Relaxed structures: P3121 GeO2(10-10) on P-3m1 MgBr2(0001)

4 cells of GeO2(10-10) on 9 of MgBr2(0001), with [2-42-3] along [11-20]; the film is strained by +1.5% and +0.8% in the plane and −0.3% along its normal. The learned potential PET-MAD placed the film on the substrate, for up to three pairs of terminations. DFT then relaxed up to 6 Å on each side of the interface, with the rest of the substrate held and the rest of the film rigid, and the same atoms of each slab alone.

The interface (54 Br, 60 Ge, 27 Mg and 120 O atoms), relaxed in r2SCAN+rVV10:
261
Lattice="11.4709 0 0 -5.7354 9.9341 0 0 0 51.2" pbc="T T F"
Br 1.914 1.105 6.726
Br 5.737 1.105 6.726
Br 9.561 1.105 6.726
Br 0.002 4.416 6.726
Br 3.826 4.416 6.726
Br 7.649 4.416 6.726
Br -1.91 7.728 6.726
Br 1.914 7.728 6.726
Br 5.737 7.728 6.726
Mg 0 0.002 8.229
Mg 3.824 0.002 8.229
Mg 7.648 0.002 8.229
Mg -1.912 3.314 8.229
Mg 1.912 3.314 8.229
Mg 5.736 3.314 8.229
Mg -3.823 6.625 8.229
Mg 0 6.625 8.229
Mg 3.824 6.625 8.229
Br 0.003 2.209 9.724
Br 3.826 2.209 9.724
Br 7.65 2.209 9.724
Br -1.909 5.52 9.724
Br 1.914 5.52 9.724
Br 5.738 5.52 9.724
Br -3.821 8.832 9.724
Br 0.002 8.832 9.724
Br 3.826 8.832 9.724
Br 1.912 1.104 12.984
Br 5.735 1.104 12.984
Br 9.559 1.104 12.984
Br 0 4.415 12.984
Br 3.824 4.415 12.984
Br 7.647 4.415 12.984
Br -1.912 7.726 12.984
Br 1.912 7.726 12.984
Br 5.735 7.726 12.984
Mg 0 0 14.482
Mg 3.824 0 14.482
Mg 7.647 0 14.482
Mg -1.912 3.311 14.482
Mg 1.912 3.311 14.482
Mg 5.735 3.311 14.482
Mg -3.824 6.623 14.482
Mg 0 6.623 14.482
Mg 3.824 6.623 14.482
Br 0 2.208 15.979
Br 3.824 2.208 15.979
Br 7.647 2.208 15.979
Br -1.912 5.519 15.979
Br 1.912 5.519 15.979
Br 5.735 5.519 15.979
Br -3.824 8.83 15.979
Br 0 8.83 15.979
Br 3.824 8.83 15.979
Br -1.902 7.855 19.046
Br 0 4.634 19.085
Br 9.627 1.28 19.2
Br 7.715 4.622 19.178
Br 1.967 7.909 19.199
Br 2.03 1.349 19.325
Br 5.711 1.387 19.296
Br 5.796 7.92 19.364
Br 3.9 4.546 19.706
Mg -1.846 9.91 20.53
Mg 7.696 0.112 20.598
Mg 1.744 3.631 20.631
Mg 0.076 6.882 20.562
Mg 0.059 0.153 20.723
Mg -1.859 3.509 20.688
Mg -3.768 6.87 20.688
Mg 5.983 3.592 20.762
Br -1.812 5.761 22.108
Br 0.011 9.051 22.094
Br 7.73 2.339 22.188
Br 0.042 2.439 22.166
Br -3.672 9.095 22.259
Br 1.693 5.67 22.365
Br 3.853 9.255 22.383
Br 6.162 5.625 22.49
Mg 3.937 6.786 22.806
Br 4.016 2.646 23.344
O 3.96 6.707 24.687
O 1.388 1.667 24.759
O 8.392 4.217 24.908
O -0.119 9.337 25.017
Ge 4.726 2.593 25.533
O 2.026 4.732 25.531
O 5.011 9.68 25.528
O 6.387 2.064 25.589
O -2.105 7.167 25.67
Ge 3.578 5.557 25.832
Ge 0.807 0.633 25.886
Ge 7.722 3.136 25.937
Ge -0.723 8.22 26.041
O 4.718 4.25 26.217
O 3.635 1.555 26.418
O -0.703 4.223 26.4
O 6.577 6.521 26.372
O 2.288 9.114 26.351
Ge -3.523 7.613 26.547
Ge 9.501 0.069 26.66
O 9.102 1.879 26.69
Ge 0.803 5.052 26.693
O 0.591 6.89 26.739
O -3.913 9.274 26.683
Ge -0.9 2.807 27.405
O 3.172 6.368 27.416
Ge 2.132 7.769 27.447
O 0.136 1.414 27.451
O 7.36 3.816 27.613
Ge 6.836 5.442 27.732
O -1.307 8.849 27.651
Ge 4.122 0.643 27.823
O 5.567 1.552 28.213
O 1.148 4.207 28.208
O -3.205 6.604 28.197
O 4.021 9.118 28.198
O -1.452 3.296 28.995
O 5.729 5.793 29.019
O 1.487 8.234 29.006
O 2.909 0.852 29.076
O 8.014 1.319 29.531
O 3.699 3.843 29.488
O -0.614 6.327 29.473
O -4.905 8.786 29.513
Ge 6.341 1.731 29.736
Ge 2.016 4.221 29.717
Ge -2.281 6.714 29.737
Ge 4.882 9.193 29.719
Ge 9.42 2.137 30.154
Ge 5.118 4.621 30.154
Ge 0.817 7.104 30.154
Ge -3.485 9.588 30.154
O 10.557 0.846 30.421
O 6.256 3.329 30.421
O 1.954 5.813 30.421
O -2.347 8.296 30.421
O 5.503 0.577 30.744
O 1.202 3.061 30.744
O -3.1 5.544 30.744
O 4.07 8.028 30.744
O 1.951 0.406 31.701
O 9.12 2.89 31.701
O 4.819 5.374 31.701
O 0.517 7.857 31.701
Ge 1.828 2.114 32.064
Ge -2.473 4.598 32.064
Ge 4.696 7.081 32.064
Ge 0.394 9.565 32.064
O 7.687 0.347 32.417
O 3.385 2.83 32.417
O -0.917 5.314 32.417
O 6.253 7.797 32.417
O 0.716 2.19 33.403
O 7.885 4.673 33.403
O 3.583 7.157 33.403
O -0.718 9.64 33.403
O 10.157 0.149 33.697
O 5.856 2.632 33.697
O 1.554 5.116 33.697
O -2.747 7.599 33.697
Ge 8.471 0.49 33.969
Ge 4.17 2.973 33.969
Ge -0.132 5.457 33.969
Ge -4.433 7.94 33.969
Ge 0.1 0.895 34.41
Ge 7.269 3.379 34.41
Ge 2.967 5.862 34.41
Ge -1.334 8.346 34.41
O 8.407 2.088 34.677
O 4.105 4.571 34.677
O -0.197 7.055 34.677
O -4.498 9.538 34.677
O 3.352 1.819 34.999
O -0.949 4.303 34.999
O 6.22 6.786 34.999
O 1.919 9.27 34.999
O -0.2 1.648 35.956
O 6.969 4.132 35.956
O 2.668 6.615 35.956
O -1.634 9.099 35.956
Ge 3.979 0.872 36.32
Ge -0.323 3.356 36.32
Ge 6.847 5.839 36.32
Ge 2.545 8.323 36.32
O 5.536 1.589 36.672
O 1.234 4.072 36.672
O -3.067 6.556 36.672
O 4.102 9.039 36.672
O 2.866 0.948 37.658
O -1.435 3.431 37.658
O 5.734 5.915 37.658
O 1.433 8.398 37.658
O 8.007 1.39 37.953
O 3.705 3.874 37.953
O -0.597 6.357 37.953
O -4.898 8.841 37.953
Ge 6.321 1.731 38.225
Ge 2.019 4.215 38.225
Ge -2.283 6.698 38.225
Ge 4.887 9.182 38.225
Ge 9.42 2.137 38.665
Ge 5.118 4.621 38.665
Ge 0.817 7.104 38.665
Ge -3.485 9.588 38.665
O 10.557 0.846 38.933
O 6.256 3.329 38.933
O 1.954 5.813 38.933
O -2.347 8.296 38.933
O 5.503 0.577 39.255
O 1.202 3.061 39.255
O -3.1 5.544 39.255
O 4.07 8.028 39.255
O 1.97 0.42 40.208
O 9.14 2.904 40.208
O 4.838 5.388 40.208
O 0.536 7.871 40.208
Ge 1.928 2.131 40.546
Ge -2.373 4.614 40.546
Ge 4.796 7.098 40.546
Ge 0.495 9.581 40.546
O 7.844 0.341 40.705
O 3.542 2.824 40.705
O -0.76 5.308 40.705
O 6.41 7.792 40.705
O 1.032 2.216 42.022
O 8.201 4.699 42.022
O 3.899 7.183 42.022
O -0.402 9.666 42.022
O 10.385 0.176 42.064
O 6.084 2.659 42.064
O 1.782 5.143 42.064
O -2.519 7.626 42.064
Ge 8.666 0.427 42.229
Ge 4.365 2.91 42.229
Ge 0.063 5.394 42.229
Ge -4.238 7.877 42.229
O 8.572 1.923 43.118
O 4.271 4.406 43.118
O -0.031 6.89 43.118
O -4.332 9.373 43.118
O 3.7 1.614 43.238
O -0.601 4.097 43.238
O 6.568 6.581 43.238
O 2.267 9.064 43.238
Ge 11.309 0.036 43.569
Ge 4.918 0.403 43.581
Ge 7.008 2.52 43.569
Ge 0.616 2.887 43.581
Ge 2.706 5.003 43.569
Ge 7.785 5.37 43.581
Ge -1.595 7.487 43.569
Ge 3.484 7.854 43.581
O 6.177 1.25 44.468
O 0.007 1.518 44.474
O 1.876 3.734 44.468
O 7.177 4.002 44.474
O -2.426 6.217 44.468
O 2.875 6.485 44.474
O 4.743 8.701 44.468
O -1.427 8.969 44.474

The strained slab of P3121 GeO2(10-10) alone (60 Ge and 120 O atoms), relaxed in r2SCAN+rVV10:
180
Lattice="11.4709 0 0 -5.7354 9.9341 0 0 0 33.6" pbc="T T F"
O 1.59 1.138 6.794
O 8.684 3.728 6.796
O 4.457 6.107 6.794
O 0.082 8.695 6.796
O 6.297 2.175 7.878
O 1.996 4.662 7.872
O -2.305 7.142 7.878
O 4.863 9.629 7.871
Ge 0.625 0.626 7.991
Ge 7.776 3.131 7.997
Ge 3.492 5.593 7.992
Ge -0.826 8.098 7.997
O 3.555 1.74 8.747
O -0.745 4.228 8.742
O 6.423 6.706 8.747
O 2.123 9.195 8.742
Ge 9.379 0.058 9.04
Ge 5.076 2.535 9.045
Ge 0.775 5.024 9.04
Ge -3.527 7.502 9.045
O 9.059 1.853 9.075
O 4.752 4.328 9.096
O 0.457 6.82 9.075
O -3.851 9.295 9.096
O 0.239 1.535 9.547
O 3.107 6.502 9.548
O 7.397 4.008 9.573
O -1.206 8.976 9.573
Ge 3.339 0.309 9.714
Ge -0.959 2.793 9.705
Ge 6.207 5.276 9.714
Ge 1.908 7.761 9.705
O 5.468 1.734 10.56
O 1.168 4.228 10.557
O -3.136 6.701 10.56
O 4.036 9.195 10.557
O 2.876 0.798 11.327
O -1.419 3.274 11.322
O 5.744 5.765 11.327
O 1.448 8.242 11.322
O 7.982 1.377 11.874
O 3.679 3.859 11.876
O -0.621 6.344 11.874
O -4.924 8.826 11.876
Ge 6.301 1.778 12.079
Ge 1.999 4.261 12.079
Ge -2.302 6.745 12.079
Ge 4.867 9.229 12.079
Ge 9.407 2.174 12.511
Ge 5.106 4.658 12.511
Ge 0.804 7.141 12.511
Ge -3.498 9.625 12.511
O 10.545 0.883 12.778
O 6.243 3.367 12.778
O 1.941 5.85 12.778
O -2.36 8.334 12.778
O 5.491 0.615 13.1
O 1.189 3.098 13.1
O -3.112 5.582 13.1
O 4.057 8.065 13.1
O 1.938 0.444 14.058
O 9.108 2.927 14.058
O 4.806 5.411 14.058
O 0.504 7.894 14.058
Ge 1.815 2.151 14.421
Ge -2.486 4.635 14.421
Ge 4.683 7.118 14.421
Ge 0.382 9.602 14.421
O 7.674 0.384 14.774
O 3.372 2.868 14.774
O -0.929 5.351 14.774
O 6.24 7.835 14.774
O 0.703 2.227 15.76
O 7.872 4.71 15.76
O 3.571 7.194 15.76
O -0.731 9.677 15.76
O 10.145 0.186 16.054
O 5.843 2.669 16.054
O 1.542 5.153 16.054
O -2.76 7.636 16.054
Ge 8.459 0.527 16.326
Ge 4.157 3.01 16.326
Ge -0.145 5.494 16.326
Ge -4.446 7.977 16.326
Ge 0.087 0.933 16.767
Ge 7.256 3.416 16.767
Ge 2.955 5.9 16.767
Ge -1.347 8.383 16.767
O 8.394 2.125 17.034
O 4.092 4.609 17.034
O -0.209 7.092 17.034
O -4.511 9.575 17.034
O 3.34 1.856 17.356
O -0.962 4.34 17.356
O 6.208 6.823 17.356
O 1.906 9.307 17.356
O -0.212 1.685 18.313
O 6.957 4.169 18.313
O 2.655 6.653 18.313
O -1.646 9.136 18.313
Ge 3.966 0.91 18.677
Ge -0.335 3.393 18.677
Ge 6.834 5.877 18.677
Ge 2.532 8.36 18.677
O 5.523 1.626 19.029
O 1.222 4.109 19.029
O -3.08 6.593 19.029
O 4.089 9.076 19.029
O 2.854 0.985 20.015
O -1.448 3.469 20.015
O 5.721 5.952 20.015
O 1.42 8.436 20.015
O 7.994 1.427 20.309
O 3.692 3.911 20.309
O -0.609 6.395 20.309
O -4.911 8.878 20.309
Ge 6.308 1.769 20.582
Ge 2.006 4.252 20.582
Ge -2.295 6.736 20.582
Ge 4.874 9.219 20.582
Ge 9.407 2.174 21.022
Ge 5.106 4.658 21.022
Ge 0.804 7.141 21.022
Ge -3.498 9.625 21.022
O 10.545 0.883 21.289
O 6.243 3.367 21.289
O 1.941 5.85 21.289
O -2.36 8.334 21.289
O 5.491 0.615 21.611
O 1.189 3.098 21.611
O -3.112 5.582 21.611
O 4.057 8.065 21.611
O 1.958 0.458 22.565
O 9.127 2.941 22.565
O 4.825 5.425 22.565
O 0.524 7.908 22.565
Ge 1.916 2.168 22.903
Ge -2.386 4.651 22.903
Ge 4.784 7.135 22.903
Ge 0.482 9.618 22.903
O 7.831 0.378 23.062
O 3.529 2.862 23.062
O -0.772 5.345 23.062
O 6.397 7.829 23.062
O 10.373 0.213 24.421
O 1.019 2.253 24.378
O 6.071 2.696 24.421
O 8.188 4.737 24.378
O 1.769 5.18 24.421
O 3.887 7.22 24.378
O -2.532 7.664 24.421
O -0.415 9.704 24.378
Ge 8.654 0.464 24.586
Ge 4.352 2.947 24.586
Ge 0.05 5.431 24.586
Ge -4.251 7.914 24.586
O 8.56 1.96 25.475
O 4.258 4.443 25.475
O -0.043 6.927 25.475
O -4.345 9.41 25.475
O 3.688 1.651 25.595
O -0.614 4.134 25.595
O 6.555 6.618 25.595
O 2.254 9.101 25.595
Ge 11.297 0.073 25.926
Ge 4.905 0.44 25.938
Ge 6.995 2.557 25.926
Ge 0.603 2.924 25.938
Ge 2.694 5.04 25.926
Ge 7.773 5.407 25.938
Ge -1.608 7.524 25.926
Ge 3.471 7.891 25.938
O 6.165 1.287 26.824
O -0.005 1.555 26.831
O 1.863 3.771 26.824
O 7.164 4.039 26.831
O -2.439 6.254 26.824
O 2.862 6.522 26.831
O 4.731 8.738 26.824
O -1.439 9.006 26.831

The interface (54 Br, 60 Ge, 27 Mg and 120 O atoms), relaxed in r2SCAN+rVV10:
261
Lattice="11.4709 0 0 -5.7354 9.9341 0 0 0 51.84" pbc="T T F"
Br 1.914 1.105 6.651
Br 5.737 1.105 6.651
Br 9.561 1.105 6.651
Br 0.002 4.416 6.651
Br 3.826 4.416 6.651
Br 7.649 4.416 6.651
Br -1.91 7.728 6.651
Br 1.914 7.728 6.651
Br 5.737 7.728 6.651
Mg 0 0.002 8.153
Mg 3.824 0.002 8.153
Mg 7.648 0.002 8.153
Mg -1.912 3.314 8.153
Mg 1.912 3.314 8.153
Mg 5.736 3.314 8.153
Mg -3.823 6.625 8.153
Mg 0 6.625 8.153
Mg 3.824 6.625 8.153
Br 0.003 2.209 9.648
Br 3.826 2.209 9.648
Br 7.65 2.209 9.648
Br -1.909 5.52 9.648
Br 1.914 5.52 9.648
Br 5.738 5.52 9.648
Br -3.821 8.832 9.648
Br 0.002 8.832 9.648
Br 3.826 8.832 9.648
Br 1.912 1.104 12.908
Br 5.735 1.104 12.908
Br 9.559 1.104 12.908
Br 0 4.415 12.908
Br 3.824 4.415 12.908
Br 7.647 4.415 12.908
Br -1.912 7.726 12.908
Br 1.912 7.726 12.908
Br 5.735 7.726 12.908
Mg 0 0 14.406
Mg 3.824 0 14.406
Mg 7.647 0 14.406
Mg -1.912 3.311 14.406
Mg 1.912 3.311 14.406
Mg 5.735 3.311 14.406
Mg -3.824 6.623 14.406
Mg 0 6.623 14.406
Mg 3.824 6.623 14.406
Br 0 2.208 15.903
Br 3.824 2.208 15.903
Br 7.647 2.208 15.903
Br -1.912 5.519 15.903
Br 1.912 5.519 15.903
Br 5.735 5.519 15.903
Br -3.824 8.83 15.903
Br 0 8.83 15.903
Br 3.824 8.83 15.903
Br 1.944 1.102 19.174
Br 5.744 1.12 19.215
Br 9.56 1.116 19.165
Br 0.008 4.428 19.163
Br 3.864 4.405 19.186
Br 7.651 4.426 19.22
Br -1.91 7.735 19.206
Br 1.924 7.734 19.154
Br 5.771 7.72 19.181
Mg 0.014 0.007 20.65
Mg 3.839 0.004 20.716
Mg 7.664 0 20.672
Mg -1.899 3.322 20.679
Mg 1.928 3.317 20.655
Mg 5.753 3.316 20.742
Mg -3.805 6.63 20.733
Mg 0.018 6.629 20.667
Mg 3.843 6.628 20.654
Br 0.01 2.216 22.132
Br 1.942 5.529 22.139
Br 3.84 8.826 22.142
Br 3.817 2.213 22.217
Br 7.678 2.203 22.22
Br -1.877 5.521 22.211
Br 5.738 5.536 22.225
Br 0.035 8.819 22.188
Br -3.825 8.856 22.209
O 5.598 2.365 25.191
O 7.498 4.595 25.197
O 1.278 4.845 25.216
O 3.169 7.092 25.193
O -3 7.326 25.193
O -1.147 9.585 25.202
O 4.171 9.829 25.219
O 0.336 2.106 25.273
Ge 4.704 1.164 26.087
Ge 6.807 3.243 26.093
Ge 0.404 3.638 26.121
Ge 2.492 5.736 26.097
Ge 7.585 6.114 26.08
Ge -1.805 8.218 26.099
Ge 3.275 8.606 26.082
Ge -0.368 0.753 26.153
O 5.925 6.56 26.418
O 1.62 9.058 26.433
O 3.05 1.607 26.456
O -1.258 4.072 26.456
O 3.792 4.677 26.543
O -0.501 7.163 26.541
O 8.095 2.178 26.558
O -4.805 9.623 26.586
Ge 5.139 5.336 27.431
Ge 0.837 7.826 27.44
Ge 2.279 0.365 27.459
Ge 9.429 2.841 27.462
O 5.503 1.133 27.645
O 6.219 3.975 27.599
O -3.106 6.102 27.648
O 1.922 6.469 27.609
O 4.069 8.579 27.644
O -2.372 8.94 27.618
O 10.51 1.484 27.656
O 1.195 3.643 27.679
O 1.932 1.128 28.977
O 9.084 3.612 28.976
O 4.8 6.095 28.956
O 0.495 8.582 28.963
Ge 6.033 0.395 29.114
Ge 1.738 2.875 29.124
Ge -2.571 5.361 29.114
Ge 4.6 7.84 29.114
O 7.546 1.196 29.442
O 3.252 3.678 29.442
O -1.058 6.163 29.442
O 6.11 8.646 29.443
O 4.885 0.571 30.422
O 0.583 3.054 30.422
O 7.752 5.538 30.422
O 3.451 8.021 30.422
O 10.025 1.013 30.716
O 5.723 3.497 30.716
O 1.422 5.98 30.716
O -2.88 8.464 30.716
Ge 8.339 1.354 30.988
Ge 4.037 3.838 30.988
Ge -0.265 6.321 30.988
Ge -4.566 8.805 30.988
Ge -0.033 1.76 31.429
Ge 7.136 4.243 31.429
Ge 2.835 6.727 31.429
Ge -1.467 9.21 31.429
O 1.104 0.469 31.696
O 8.274 2.952 31.696
O 3.972 5.436 31.696
O -0.329 7.919 31.696
O 7.521 0.2 32.018
O 3.22 2.684 32.018
O -1.082 5.167 32.018
O 6.087 7.651 32.018
O 3.969 0.029 32.975
O -0.333 2.513 32.975
O 6.837 4.996 32.975
O 2.535 7.48 32.975
Ge 3.846 1.737 33.339
Ge -0.455 4.22 33.339
Ge 6.714 6.704 33.339
Ge 2.412 9.187 33.339
O 5.403 2.453 33.691
O 1.102 4.936 33.691
O -3.2 7.42 33.691
O 3.969 9.903 33.691
O 2.734 1.812 34.678
O -1.568 4.296 34.678
O 5.601 6.779 34.678
O 1.3 9.263 34.678
O 7.874 2.255 34.972
O 3.572 4.738 34.972
O -0.729 7.222 34.972
O -5.031 9.705 34.972
Ge 10.489 0.112 35.244
Ge 6.188 2.596 35.244
Ge 1.886 5.079 35.244
Ge -2.415 7.563 35.244
Ge 2.118 0.518 35.684
Ge 9.287 3.002 35.684
Ge 4.985 5.485 35.684
Ge 0.684 7.969 35.684
O 10.425 1.71 35.952
O 6.123 4.194 35.952
O 1.821 6.678 35.952
O -2.48 9.161 35.952
O 5.371 1.442 36.274
O 1.069 3.925 36.274
O -3.233 6.409 36.274
O 3.937 8.892 36.274
O 1.818 1.271 37.231
O 8.988 3.755 37.231
O 4.686 6.238 37.231
O 0.384 8.722 37.231
Ge 5.997 0.495 37.594
Ge 1.695 2.979 37.594
Ge -2.606 5.462 37.594
Ge 4.563 7.946 37.594
O 7.554 1.211 37.947
O 3.252 3.695 37.947
O -1.049 6.178 37.947
O 6.12 8.662 37.947
O 4.885 0.571 38.933
O 0.583 3.054 38.933
O 7.752 5.538 38.933
O 3.451 8.021 38.933
O 10.025 1.013 39.227
O 5.723 3.497 39.227
O 1.422 5.98 39.227
O -2.88 8.464 39.227
Ge 8.339 1.354 39.499
Ge 4.037 3.838 39.499
Ge -0.265 6.321 39.499
Ge -4.566 8.805 39.499
Ge -0.041 1.759 39.924
Ge 7.129 4.243 39.924
Ge 2.827 6.726 39.924
Ge -1.474 9.21 39.924
O 1.121 0.493 40.162
O 8.29 2.977 40.162
O 3.988 5.46 40.162
O -0.313 7.944 40.162
O 7.711 0.246 40.693
O 3.409 2.73 40.693
O -0.893 5.213 40.693
O 6.277 7.697 40.693
O 3.858 0.042 41.433
O -0.444 2.525 41.433
O 6.725 5.009 41.433
O 2.424 7.492 41.433
Ge 8.402 0.018 42.27
Ge 4.1 2.501 42.27
Ge -0.201 4.985 42.27
Ge 6.968 7.468 42.27
O 5.8 2.161 42.374
O 1.498 4.644 42.374
O -2.803 7.128 42.374
O 4.366 9.611 42.374
O 8.496 1.761 42.971
Ge -1.267 2.411 42.986
O 4.194 4.245 42.971
Ge 5.902 4.895 42.986
O -0.108 6.728 42.971
Ge 1.601 7.378 42.986
O -4.409 9.212 42.971
Ge -2.701 9.861 42.986
O 3.001 1.639 43.307
O -1.301 4.123 43.307
O 5.869 6.607 43.307
O 1.567 9.09 43.307
Ge 6.765 2.232 43.943
Ge 2.464 4.715 43.943
Ge -1.838 7.199 43.943
Ge 5.332 9.682 43.943
O -0.285 1.509 44.081
O 6.884 3.993 44.081
O 2.582 6.476 44.081
O -1.719 8.96 44.081
O 6.545 1.193 45.17
O 2.244 3.676 45.17
O -2.058 6.16 45.17
O 5.112 8.643 45.17

The strained slab of P3121 GeO2(10-10) alone (60 Ge and 120 O atoms), relaxed in r2SCAN+rVV10:
180
Lattice="11.4709 0 0 -5.7354 9.9341 0 0 0 33.6" pbc="T T F"
O 0.31 2.132 6.813
O 5.595 2.373 6.808
O 7.48 4.615 6.813
O 1.293 4.856 6.809
O 3.178 7.098 6.813
O -3.009 7.34 6.809
O -1.124 9.582 6.813
O 4.16 9.823 6.808
Ge -0.372 0.775 7.71
Ge 4.716 1.161 7.704
Ge 6.798 3.259 7.71
Ge 0.414 3.644 7.704
Ge 2.496 5.742 7.709
Ge 7.584 6.128 7.704
Ge -1.806 8.225 7.71
Ge 3.282 8.611 7.704
O 3.058 1.607 8.047
O -1.245 4.089 8.046
O 5.925 6.573 8.046
O 1.624 9.058 8.047
O 8.094 2.197 8.159
O 3.793 4.681 8.159
O -0.508 7.165 8.159
O -4.811 9.649 8.159
Ge 2.267 0.378 9.051
Ge 9.437 2.862 9.051
Ge 5.136 5.344 9.051
Ge 0.835 7.829 9.051
O 10.514 1.5 9.216
O 6.213 3.983 9.216
O 1.911 6.466 9.216
O -2.39 8.951 9.216
O 5.499 1.131 9.267
O 1.198 3.614 9.266
O -3.104 6.098 9.267
O 4.066 8.582 9.266
O 1.925 1.131 10.575
O 9.094 3.614 10.575
O 4.794 6.097 10.575
O 0.492 8.581 10.575
Ge 6.035 0.393 10.734
Ge 1.734 2.876 10.734
Ge -2.569 5.36 10.734
Ge 4.601 7.843 10.734
O 7.545 1.195 11.065
O 3.244 3.679 11.065
O -1.059 6.162 11.066
O 6.111 8.647 11.065
O 4.888 0.565 12.044
O 0.586 3.048 12.044
O 7.756 5.532 12.044
O 3.454 8.015 12.044
O 10.028 1.007 12.338
O 5.727 3.491 12.338
O 1.425 5.974 12.338
O -2.877 8.458 12.338
Ge 8.342 1.348 12.61
Ge 4.04 3.832 12.61
Ge -0.261 6.315 12.61
Ge -4.563 8.799 12.61
Ge -0.03 1.754 13.051
Ge 7.14 4.237 13.051
Ge 2.838 6.721 13.051
Ge -1.464 9.205 13.051
O 1.108 0.463 13.318
O 8.277 2.946 13.318
O 3.976 5.43 13.318
O -0.326 7.913 13.318
O 7.525 0.194 13.64
O 3.223 2.678 13.64
O -1.078 5.161 13.64
O 6.091 7.645 13.64
O 3.973 0.023 14.597
O -0.329 2.507 14.597
O 6.84 4.99 14.597
O 2.539 7.474 14.597
Ge 3.85 1.731 14.96
Ge -0.452 4.215 14.96
Ge 6.717 6.698 14.96
Ge 2.416 9.181 14.96
O 5.407 2.447 15.313
O 1.105 4.931 15.313
O -3.197 7.414 15.313
O 3.973 9.898 15.313
O 2.737 1.806 16.299
O -1.564 4.29 16.299
O 5.605 6.774 16.299
O 1.303 9.257 16.299
O 7.877 2.249 16.593
O 3.576 4.732 16.593
O -0.726 7.216 16.593
O -5.027 9.7 16.593
Ge 10.493 0.106 16.866
Ge 6.191 2.59 16.866
Ge 1.89 5.074 16.866
Ge -2.412 7.557 16.866
Ge 2.121 0.512 17.306
Ge 9.29 2.996 17.306
Ge 4.989 5.479 17.306
Ge 0.687 7.963 17.306
O 10.428 1.705 17.573
O 6.126 4.188 17.573
O 1.825 6.672 17.573
O -2.477 9.155 17.573
O 5.374 1.436 17.895
O 1.072 3.919 17.895
O -3.229 6.403 17.895
O 3.94 8.886 17.895
O 1.822 1.265 18.853
O 8.991 3.749 18.853
O 4.689 6.232 18.853
O 0.388 8.716 18.853
Ge 6 0.489 19.216
Ge 1.699 2.973 19.216
Ge -2.603 5.456 19.216
Ge 4.566 7.94 19.216
O 7.557 1.205 19.569
O 3.256 3.689 19.569
O -1.046 6.172 19.569
O 6.123 8.656 19.569
O 4.888 0.565 20.555
O 0.586 3.048 20.555
O 7.756 5.532 20.555
O 3.454 8.015 20.555
O 10.028 1.007 20.849
O 5.727 3.491 20.849
O 1.425 5.974 20.849
O -2.877 8.458 20.849
Ge 8.342 1.348 21.121
Ge 4.04 3.832 21.121
Ge -0.261 6.315 21.121
Ge -4.563 8.799 21.121
Ge -0.037 1.753 21.545
Ge 7.132 4.237 21.545
Ge 2.831 6.721 21.545
Ge -1.471 9.204 21.545
O 1.124 0.487 21.784
O 8.293 2.971 21.784
O 3.992 5.455 21.784
O -0.31 7.938 21.784
O 7.714 0.24 22.314
O 3.412 2.724 22.314
O -0.889 5.207 22.314
O 6.28 7.691 22.314
O 3.861 0.036 23.055
O -0.44 2.519 23.055
O 6.729 5.003 23.055
O 2.427 7.486 23.055
Ge 8.405 0.012 23.891
Ge 4.104 2.495 23.891
Ge -0.198 4.979 23.891
Ge 6.971 7.462 23.891
O 5.803 2.155 23.995
O 1.502 4.638 23.995
O -2.8 7.122 23.995
O 4.369 9.605 23.995
O 8.499 1.756 24.592
Ge -1.263 2.405 24.607
O 4.197 4.239 24.592
Ge 5.906 4.889 24.607
O -0.104 6.723 24.592
Ge 1.604 7.372 24.607
O -4.406 9.206 24.592
Ge -2.697 9.856 24.607
O 3.004 1.634 24.928
O -1.297 4.117 24.928
O 5.872 6.601 24.928
O 1.57 9.084 24.928
Ge 6.769 2.226 25.565
Ge 2.467 4.709 25.565
Ge -1.834 7.193 25.565
Ge 5.335 9.676 25.565
O -0.282 1.503 25.702
O 6.887 3.987 25.702
O 2.586 6.47 25.702
O -1.716 8.954 25.702
O 6.549 1.187 26.792
O 2.247 3.67 26.792
O -2.054 6.154 26.792
O 5.115 8.637 26.792
